Relaxed surfaces of WCuCsTe4 (I-4)

Miller indices refer to the conventional cell with roughly a = 9.1 Å, c = 5.8 Å. A slab's termination, or an adsorbate's site, needn't be the most stable one. Unless it was free, the lattice is the bulk crystal's, which may come from another functional.

A (100) slab (3 Cs, 3 Cu, 12 Te and 3 W atoms), relaxed in r2SCAN+rVV10:
21
Lattice="5.7491 0 0 0 9.1035 0 0 0 29.2363" pbc="T T F"
Te 4.317 8.102 8.158
Te 1.404 1.869 9.006
Cu 2.873 0.005 10.03
W 5.743 9.097 9.997
Cs 4.325 4.559 10.181
Te 1.405 7.237 11.024
Te 4.352 0.976 11.902
Te 1.472 3.552 12.747
Te 4.287 6.434 13.636
Cs 1.437 0 14.618
Cu 0.003 4.552 14.618
W 2.879 4.552 14.618
Te 4.287 2.67 15.6
Te 1.472 5.551 16.489
Te 4.352 8.127 17.335
Te 1.405 1.867 18.212
Cs 4.325 4.544 19.056
W 5.743 0.007 19.239
Cu 2.873 9.098 19.206
Te 1.404 7.235 20.23
Te 4.317 1.001 21.078

A (110) slab (4 Cs, 4 Cu, 16 Te and 4 W atoms), relaxed in r2SCAN+rVV10 with the first 6 atoms held:
28
Lattice="7.0498 0 0 2.3615 10.4989 0 0 0 29.2543" pbc="T T F"
Te 5.903 1.029 13.435
Te 3.559 6.278 13.435
Cs 2.353 2.625 14.627
Cs 7.058 7.874 14.627
Te 5.877 4.165 15.819
Te 3.533 9.415 15.819
Cs 3.558 0.005 8.619
Te 7.051 1.537 9.38
Te 4.74 6.825 9.389
Te 3.421 3.174 10.775
Te 8.157 8.351 10.83
Cu 5.864 2.622 11.409
W 4.72 5.265 11.397
Cu 3.565 7.878 11.422
W 9.404 10.484 11.416
Te 7.128 4.784 12.038
Te 4.759 10.044 12.137
Te 4.645 0.507 17.121
Te 2.239 5.789 17.227
Cu 0.029 0.014 17.847
W 5.881 2.622 17.841
Cu 4.67 5.224 17.833
W 3.53 7.876 17.857
Te 1.258 2.206 18.448
Te 5.949 7.369 18.45
Te 4.711 3.632 19.857
Te 2.38 8.927 19.89
Cs 5.86 10.486 20.632

A (130) slab (4 Cs, 4 Cu, 16 Te and 4 W atoms), relaxed in r2SCAN+rVV10 with the first 9 atoms held:
28
Lattice="5.7491 0 0 2.8745 14.3939 0 0 0 28.0802" pbc="T T F"
W 2.875 5.758 12.601
Cu 5.749 5.758 12.601
Te 4.342 12.982 13.948
Cs 4.312 1.439 14.04
Te 7.156 9.983 14.012
Te 1.468 4.29 14.133
Te 4.282 7.29 14.068
Cu 2.875 11.515 15.48
W 5.749 11.515 15.48
Te 4.324 12.834 8.299
Te 4.341 1.384 8.361
W 2.899 14.296 9.801
Cu 5.765 14.283 9.854
Te 1.465 7.199 11.044
Te 4.275 4.231 11.156
Cs 4.33 10.113 11.179
Te 1.416 1.446 11.288
Te 7.257 12.8 11.358
Cs 7.17 7.158 16.706
Te 1.391 1.533 16.874
Te 4.322 4.419 16.863
Te 7.162 13.122 16.879
Te 4.343 10.054 17.062
Cu 2.866 2.971 18.413
W 5.743 3.004 18.42
Cs 4.314 13.215 19.385
Te 1.419 4.542 19.846
Te 4.348 1.509 19.961

A (310) slab (4 Cs, 4 Cu, 16 Te and 4 W atoms), relaxed in r2SCAN+rVV10 with the first 13 atoms held:
28
Lattice="5.7491 0 0 2.8745 14.3939 0 0 0 29.2022" pbc="T T F"
Te 4.342 0.345 12.376
Te 7.156 10.729 12.817
Cu 2.875 8.636 13.162
W 5.749 8.636 13.162
Te 1.407 6.543 13.507
Te 1.468 2.534 13.948
Cs 4.312 12.955 14.601
Te 4.342 8.982 15.255
Te 4.282 4.972 15.695
W 2.875 2.879 16.041
Cu 5.749 2.879 16.041
Te 4.282 0.786 16.386
Te 7.217 11.17 16.826
Te 7.182 14.133 8.168
Cs 7.175 10.336 9.164
Te 1.391 2.16 9.932
Cu 2.868 0.069 10.28
W 5.724 0.071 10.253
Te 4.271 12.378 10.643
Te 4.343 8.258 11.036
Cs 4.315 4.258 11.948
Cs 7.175 7.213 17.455
Te 1.463 3.164 18.12
Te 4.292 13.457 18.699
Cu 5.737 11.348 18.921
W 2.878 11.371 18.956
Te 4.276 9.236 19.218
Te 7.199 11.648 21.004
